Relaxed surfaces of Sc4GeS3 (Cmmm)

Miller indices refer to the conventional cell with roughly a = 7.5 Å, b = 10.6 Å, c = 3.7 Å. A slab's termination, or an adsorbate's site, needn't be the most stable one. Unless it was free, the lattice is the bulk crystal's, which may come from another functional.

A (201) slab (4 Ge, 12 S and 16 Sc atoms), relaxed in r2SCAN:
32
Lattice="7.4902 0 0 -0.0016 7.4902 0 0 0 22.8505" pbc="T T F"
Ge 6.558 6.559 7.174
S 2.788 2.789 7.346
S 6.566 2.794 7.437
S 2.792 6.566 7.437
Sc 0.907 0.907 7.635
Sc 4.707 0.908 7.645
Sc 0.907 4.707 7.645
Sc 4.687 4.688 7.566
S 0.931 0.931 10.144
S 4.68 0.934 10.134
Sc 2.801 2.802 10.079
Sc 6.548 2.813 10.123
S 0.933 4.68 10.134
Ge 4.676 4.677 10.127
Sc 2.811 6.548 10.123
Sc 6.549 6.55 10.069
Sc 4.677 0.942 12.727
Ge 2.813 2.813 12.724
S 6.556 2.81 12.716
Sc 0.941 4.678 12.727
S 2.809 6.556 12.716
S 6.558 6.559 12.707
Sc 0.94 0.94 12.781
Sc 4.687 4.688 12.771
Sc 6.582 2.783 15.206
Sc 2.782 6.582 15.206
Sc 6.582 6.583 15.216
Sc 2.802 2.802 15.284
S 4.696 0.924 15.414
S 0.923 4.697 15.414
S 4.7 4.701 15.505
Ge 0.931 0.931 15.677

A (010) slab (3 Ge, 9 S and 12 Sc atoms), relaxed in r2SCAN with the first 8 atoms held:
24
Lattice="3.7375 0 0 0 7.5037 0 0 0 28.1597" pbc="T T F"
Sc 1.869 3.752 12.747
Sc 1.869 0 12.782
S 0 1.876 12.764
S 0 5.628 12.764
Ge 1.869 0 15.413
Sc 0 1.871 15.413
S 1.869 3.752 15.413
Sc 0 5.633 15.413
S 0 1.852 7.336
S 0 5.651 7.336
Sc 1.869 3.752 7.596
Sc 1.869 0 7.68
Sc 0 1.86 10.08
Ge 1.869 3.752 10.134
Sc 0 5.643 10.08
S 1.869 0 10.173
S 0 1.881 18.035
S 0 5.623 18.035
Sc 1.869 0 18.055
Sc 1.869 3.752 18.129
Sc 0 1.882 20.569
Sc 0 5.622 20.569
S 1.869 0 20.715
Ge 1.869 3.752 20.906
